Relaxed surfaces of Ta4O (P2/c)

Miller indices refer to the conventional cell with roughly a = 4.9 Å, b = 6.4 Å, c = 4.9 Å, beta = 98.9°. A slab's termination, or an adsorbate's site, needn't be the most stable one. Unless it was free, the lattice is the bulk crystal's, which may come from another functional.

A (12-1) slab (10 O and 40 Ta atoms), relaxed in PBEsol with the first 20 atoms held:
50
Lattice="6.5373 0 0 -0.0071 9.6913 0 0 0 25.8718" pbc="T T F"
O 5.721 2.884 11.245
O 0.816 5.27 11.203
Ta 2.515 1.626 12.234
Ta 4.147 4.094 12.287
Ta 5.78 6.369 12.395
Ta 4.022 8.669 12.445
Ta 0.876 8.765 12.363
Ta 2.389 6.273 12.477
Ta 5.662 1.252 12.553
Ta 0.758 3.72 12.606
O 2.456 0.076 13.638
O 4.088 2.463 13.595
Ta 5.78 8.51 14.626
Ta 0.882 1.287 14.679
Ta 2.515 3.562 14.787
Ta 0.757 5.861 14.837
Ta 4.148 5.957 14.755
Ta 5.662 3.466 14.869
Ta 2.39 8.136 14.945
Ta 4.03 0.913 14.998
O 2.45 4.999 6.633
O 4.144 7.518 6.679
Ta 4.011 4.207 7.73
Ta 0.887 4.276 7.681
Ta 2.567 6.789 7.676
Ta 2.426 1.807 7.846
Ta 5.767 1.845 7.788
Ta 5.619 6.693 7.782
Ta 4.12 9.279 7.808
Ta 0.815 9.145 7.92
Ta 5.76 4.405 9.863
Ta 0.866 6.836 9.881
Ta 4.14 1.791 9.996
Ta 2.425 4.198 10.037
Ta 2.488 9.08 10.036
Ta 0.787 1.761 10.057
Ta 4.054 6.634 10.078
Ta 5.696 9.043 10.089
O 5.688 6.969 15.973
Ta 4.14 8.332 17.004
Ta 5.798 0.958 17.136
Ta 4.02 3.306 17.14
Ta 0.886 3.412 17.125
Ta 2.447 5.846 17.142
Ta 0.683 8.128 17.058
Ta 2.413 0.847 17.169
Ta 5.656 5.558 17.376
O 0.841 0.117 18.19
O 2.471 4.04 18.222
O 4.036 6.568 18.178
